Relaxed surfaces of Au (Fm-3m)

Miller indices refer to the conventional cell with roughly a = 4.1 Å. A slab's termination, or an adsorbate's site, needn't be the most stable one. Unless it was free, the lattice is the bulk crystal's, which may come from another functional.

A (111) slab with O added as an adsorbate (Au28O), relaxed in r2SCAN with the first 14 atoms held:
29
Lattice="-1.4581 7.5765 0 -7.2905 2.5255 0 0 0 21.3632" pbc="T T F"
Au 0 0 5.853
Au -4.374 2.525 5.853
Au -1.458 2.525 5.853
Au -5.832 5.051 5.853
Au -2.916 5.051 5.853
Au -7.29 7.576 5.853
Au -4.374 7.576 5.853
Au -2.916 1.684 8.252
Au -7.29 4.209 8.252
Au -4.374 4.209 8.252
Au -1.458 4.209 8.252
Au -5.832 6.735 8.252
Au -2.916 6.735 8.252
Au -7.29 9.26 8.252
Au -1.469 0.811 10.629
Au -5.861 3.359 10.607
Au -2.909 3.396 10.607
Au -7.29 5.893 10.582
Au -4.343 5.899 10.629
Au -1.479 5.917 10.629
Au -5.811 8.398 10.607
Au -4.374 2.525 12.953
Au -1.443 2.494 12.955
Au -5.812 5.08 12.955
Au -7.326 7.579 12.955
Au -7.139 2.664 13.093
Au -2.872 4.851 13.093
Au -4.57 7.639 13.093
O -2.916 6.735 14.053

A (111) slab with O added as an adsorbate (Au28O), relaxed in r2SCAN with the first 14 atoms held:
29
Lattice="-1.4581 7.5765 0 -7.2905 2.5255 0 0 0 21.3632" pbc="T T F"
Au 0 0 5.853
Au -4.374 2.525 5.853
Au -1.458 2.525 5.853
Au -5.832 5.051 5.853
Au -2.916 5.051 5.853
Au -7.29 7.576 5.853
Au -4.374 7.576 5.853
Au -2.916 1.684 8.252
Au -7.29 4.209 8.252
Au -4.374 4.209 8.252
Au -1.458 4.209 8.252
Au -5.832 6.735 8.252
Au -2.916 6.735 8.252
Au -7.29 9.26 8.252
Au -5.848 3.35 10.608
Au -2.893 3.363 10.608
Au -7.333 5.86 10.602
Au -4.381 5.915 10.608
Au -1.466 5.946 10.602
Au -5.783 8.398 10.602
Au -1.458 0.842 10.67
Au -7.29 7.576 12.913
Au -4.345 2.521 12.966
Au -5.851 5.028 12.966
Au -2.927 5.079 12.966
Au -7.08 2.47 13.207
Au -1.515 2.736 13.207
Au -4.528 7.422 13.207
O -1.458 0.842 14.136

A (111) slab with OH added as an adsorbate (Au28HO), relaxed in r2SCAN with the first 14 atoms held:
30
Lattice="-1.4581 7.5765 0 -7.2905 2.5255 0 0 0 21.3632" pbc="T T F"
Au 0 0 5.853
Au -4.374 2.525 5.853
Au -1.458 2.525 5.853
Au -5.832 5.051 5.853
Au -2.916 5.051 5.853
Au -7.29 7.576 5.853
Au -4.374 7.576 5.853
Au -2.916 1.684 8.252
Au -7.29 4.209 8.252
Au -4.374 4.209 8.252
Au -1.458 4.209 8.252
Au -5.832 6.735 8.252
Au -2.916 6.735 8.252
Au -7.29 9.26 8.252
Au -1.441 0.836 10.634
Au -5.858 3.357 10.645
Au -2.916 3.369 10.586
Au -7.291 5.895 10.593
Au -4.365 5.891 10.596
Au -1.45 5.912 10.637
Au -5.821 8.429 10.599
Au -4.317 2.506 12.995
Au -7.258 2.564 13.025
Au -1.441 2.588 12.985
Au -2.947 5.032 12.976
Au -5.804 5.09 12.994
Au -7.265 7.569 12.986
Au -4.383 7.584 12.991
O -1.65 7.404 15.056
H -7.345 3.227 15.441
